Relaxed structures: F-43m LuNiSb(110) on Fm-3m K2O(110)

1 cell of LuNiSb(110) on 1 of K2O(110), with [1-10] along [1-10]; the film is strained by +2.1% and +2.1% in the plane and −1.5% along its normal. The learned potential PET-MAD placed the film on the substrate, for up to three pairs of terminations. DFT then relaxed up to 6 Å on each side of the interface, with the rest of the substrate held and the rest of the film rigid, and the same atoms of each slab alone.

The interface (18 K, 11 Lu, 11 Ni, 9 O and 11 Sb atoms), relaxed in r2SCAN+rVV10:
60
Lattice="4.477 0 0 0 6.3315 0 0 0 56" pbc="T T F"
K 2.24 1.493 7.034
K 2.242 4.839 7.032
O 4.475 6.33 7.311
O 2.234 3.165 9.225
K 4.475 1.598 9.358
K 0.001 4.733 9.362
O 0 0 11.574
K 2.239 1.583 11.574
K 2.239 4.749 11.574
K 0 1.583 13.812
O 2.239 3.166 13.812
K 0 4.749 13.812
O 0 0 16.051
K 2.239 1.583 16.051
K 2.239 4.749 16.051
K 0 1.583 18.289
O 2.239 3.166 18.289
K 0 4.749 18.289
K 2.237 1.58 20.489
K 2.237 4.755 20.538
O 4.476 0.008 20.57
K 4.474 1.615 22.722
O 2.236 3.153 22.704
K 4.475 4.722 22.844
K 2.235 1.478 24.78
K 2.234 4.558 25.138
O 4.473 6.282 25.075
Lu 4.473 0.032 27.121
Sb 4.472 3.085 27.295
Ni 2.234 1.621 27.537
Sb 2.233 6.238 29.398
Lu 2.233 3.16 29.484
Ni 4.472 4.728 29.46
Ni 2.233 1.514 31.605
Sb 4.472 3.111 31.605
Lu 4.472 6.299 31.574
Lu 2.233 3.12 33.747
Ni 4.472 4.69 33.746
Sb 2.233 6.269 33.746
Ni 2.234 1.524 35.906
Sb 4.472 3.103 35.906
Lu 4.472 6.286 35.907
Lu 2.233 3.12 38.066
Ni 4.472 4.69 38.066
Sb 2.233 6.269 38.066
Ni 2.234 1.524 40.225
Sb 4.472 3.103 40.225
Lu 4.472 6.286 40.226
Lu 2.233 3.12 42.386
Ni 4.472 4.69 42.385
Sb 2.233 6.269 42.385
Ni 2.233 1.521 44.541
Sb 4.471 3.11 44.537
Lu 4.471 6.294 44.535
Lu 2.233 3.133 46.713
Ni 4.471 4.715 46.695
Sb 2.231 6.263 46.706
Ni 2.235 1.576 48.708
Lu 4.47 6.285 48.845
Sb 4.469 3.083 48.939

The strained slab of F-43m LuNiSb(110) alone (11 Lu, 11 Ni and 11 Sb atoms), relaxed in r2SCAN+rVV10:
33
Lattice="4.477 0 0 0 6.3315 0 0 0 35.84" pbc="T T F"
Sb 4.47 3.115 7.042
Lu 4.47 6.325 7.181
Ni 2.232 1.568 7.325
Lu 2.232 3.156 9.268
Ni 4.471 4.775 9.301
Sb 2.232 6.276 9.284
Sb 4.47 3.133 11.443
Lu 4.47 6.326 11.445
Ni 2.232 1.54 11.453
Lu 2.232 3.145 13.601
Ni 4.471 4.715 13.601
Sb 2.232 6.293 13.601
Ni 2.232 1.549 15.76
Sb 4.47 3.128 15.76
Lu 4.471 6.311 15.761
Lu 2.232 3.145 17.921
Ni 4.471 4.715 17.92
Sb 2.232 6.293 17.92
Ni 2.232 1.549 20.08
Sb 4.47 3.128 20.08
Lu 4.471 6.311 20.08
Lu 2.232 3.145 22.24
Ni 4.471 4.715 22.239
Sb 2.232 6.293 22.239
Ni 2.232 1.546 24.395
Sb 4.47 3.135 24.392
Lu 4.47 6.319 24.39
Ni 4.47 4.739 26.549
Lu 2.232 3.158 26.567
Sb 2.229 6.288 26.56
Ni 2.233 1.601 28.562
Lu 4.469 6.31 28.7
Sb 4.468 3.108 28.793
